Relaxed crystal structures

Fe8Ge (I4/mmm), relaxed in r2SCAN:
{"group": "I4/mmm", "cell": {"a": 7.402, "c": 3.977}, "sites": [["Fe", "8h", 0.3347, 0.3347, 0], ["Fe", "8i", 0.3325, 0, 0], ["Ge", "2a", 0, 0, 0]]}

Ti3Fe4Ge (Im-3m), relaxed in r2SCAN:
{"group": "Im-3m", "cell": {"a": 5.806}, "sites": [["Fe", "8c", 0.25, 0.25, 0.25], ["Ti", "6b", 0, 0.5, 0.5], ["Ge", "2a", 0, 0, 0]]}

Ti3Fe4Ge (Im-3m), relaxed in PBEsol:
{"group": "Im-3m", "cell": {"a": 5.772}, "sites": [["Fe", "8c", 0.25, 0.25, 0.25], ["Ti", "6b", 0, 0.5, 0.5], ["Ge", "2a", 0, 0, 0]]}

Ti5Fe8Ge3 (Pm-3m), relaxed in r2SCAN:
{"group": "Pm-3m", "cell": {"a": 5.775}, "sites": [["Fe", "8g", 0.2487, 0.2487, 0.2487], ["Ti", "1a", 0, 0, 0], ["Ti", "1b", 0.5, 0.5, 0.5], ["Ti", "3d", 0.5, 0, 0], ["Ge", "3c", 0, 0.5, 0.5]]}

Fe4Al3Ge (I4/mmm), relaxed in r2SCAN:
{"group": "I4/mmm", "cell": {"a": 6.118, "c": 5.383}, "sites": [["Fe", "8f", 0.25, 0.25, 0.25], ["Al", "2a", 0, 0, 0], ["Al", "4c", 0, 0.5, 0], ["Ge", "2b", 0, 0, 0.5]]}

Fe4GeSi3 (R3), relaxed in r2SCAN:
{"group": "R3", "cell": {"a": 6.33, "c": 7.894}, "sites": [["Fe", "3a", 0, 0, 0.139], ["Fe", "9b", 0.3469, 0.4245, 0.2815], ["Ge", "3a", 0, 0, 0.843], ["Si", "9b", 0.292, 0.8915, 0.0499]]}

Fe4GeP3 (Pm), relaxed in r2SCAN:
{"group": "Pm", "cell": {"a": 5.279, "b": 3.114, "c": 5.789, "beta": 89.71}, "sites": [["Fe", "1a", 0.002, 0, 0.2], ["Fe", "1b", 0.5106, 0.5, 0.7143], ["Fe", "1b", 0.9911, 0.5, 0.8261], ["Fe", "1a", 0.5131, 0, 0.2994], ["Ge", "1a", 0.1943, 0, 0.5785], ["P", "1b", 0.3066, 0.5, 0.0792], ["P", "1b", 0.8102, 0.5, 0.4404], ["P", "1a", 0.6951, 0, 0.9383]]}

Fe5GeSi4 (P212121), relaxed in r2SCAN:
{"group": "P2_12_12_1", "cell": {"a": 4.435, "b": 4.488, "c": 22.743}, "sites": [["Fe", "4a", 0.1304, 0.1437, 0.0256], ["Fe", "4a", 0.1353, 0.1362, 0.2277], ["Fe", "4a", 0.1463, 0.1472, 0.4272], ["Fe", "4a", 0.1333, 0.1507, 0.6264], ["Fe", "4a", 0.1354, 0.1511, 0.8257], ["Si", "4a", 0.8413, 0.8318, 0.171], ["Ge", "4a", 0.8494, 0.8339, 0.3702], ["Si", "4a", 0.8501, 0.8429, 0.5688], ["Si", "4a", 0.8473, 0.8427, 0.7697], ["Si", "4a", 0.8377, 0.8351, 0.9709]]}

Fe5GeSi4 (R-3m), relaxed in r2SCAN:
{"group": "R-3m", "cell": {"a": 3.885, "c": 23.986}, "sites": [["Ge", "3a", 0, 0, 0], ["Fe", "6c", 0, 0, 0.1017], ["Si", "6c", 0, 0, 0.1996], ["Fe", "6c", 0, 0, 0.2983], ["Si", "6c", 0, 0, 0.4022], ["Fe", "3b", 0, 0, 0.5]]}

Fe5GeSi4 (R-3m), relaxed in r2SCAN:
{"group": "R-3m", "cell": {"a": 3.87, "c": 48.857}, "sites": [["Fe", "3a", 0, 0, 0], ["Ge", "6c", 0, 0, 0.3526], ["Fe", "6c", 0, 0, 0.2955], ["Si", "6c", 0, 0, 0.054], ["Fe", "6c", 0, 0, 0.4042], ["Si", "6c", 0, 0, 0.2474], ["Fe", "6c", 0, 0, 0.1028], ["Si", "6c", 0, 0, 0.4517], ["Fe", "6c", 0, 0, 0.1986], ["Si", "6c", 0, 0, 0.1506], ["Fe", "3b", 0, 0, 0.5]]}

Fe5GeSi4 (P212121), relaxed in r2SCAN:
{"group": "P2_12_12_1", "cell": {"a": 4.472, "b": 4.488, "c": 22.469}, "sites": [["Fe", "4a", 0.1602, 0.1326, 0.0262], ["Fe", "4a", 0.1307, 0.1502, 0.2243], ["Fe", "4a", 0.1226, 0.1336, 0.4304], ["Fe", "4a", 0.1192, 0.1356, 0.6247], ["Fe", "4a", 0.1603, 0.144, 0.8302], ["Si", "4a", 0.8646, 0.8392, 0.1643], ["Si", "4a", 0.8261, 0.8408, 0.373], ["Si", "4a", 0.8189, 0.8534, 0.5674], ["Ge", "4a", 0.8475, 0.8384, 0.7716], ["Si", "4a", 0.8601, 0.8502, 0.9687]]}

Fe5GeSi4 (P-3m1), relaxed in r2SCAN:
{"group": "P-3m1", "cell": {"a": 3.87, "c": 24.479}, "sites": [["Ge", "1a", 0, 0, 0], ["Fe", "2d", "1/3", "2/3", 0.0429], ["Ge", "2d", "1/3", "2/3", 0.9219], ["Fe", "2c", 0, 0, 0.1168], ["Si", "2d", "1/3", "2/3", 0.1463], ["Fe", "2d", "1/3", "2/3", 0.8187], ["Si", "2c", 0, 0, 0.211], ["Fe", "2d", "1/3", "2/3", 0.2449], ["Si", "2d", "1/3", "2/3", 0.7245], ["Fe", "2c", 0, 0, 0.3086], ["Si", "2d", "1/3", "2/3", 0.3397], ["Fe", "2d", "1/3", "2/3", 0.6277], ["Si", "2c", 0, 0, 0.4038], ["Fe", "2d", "1/3", "2/3", 0.4361], ["Si", "2d", "1/3", "2/3", 0.532], ["Fe", "1b", 0, 0, 0.5]]}
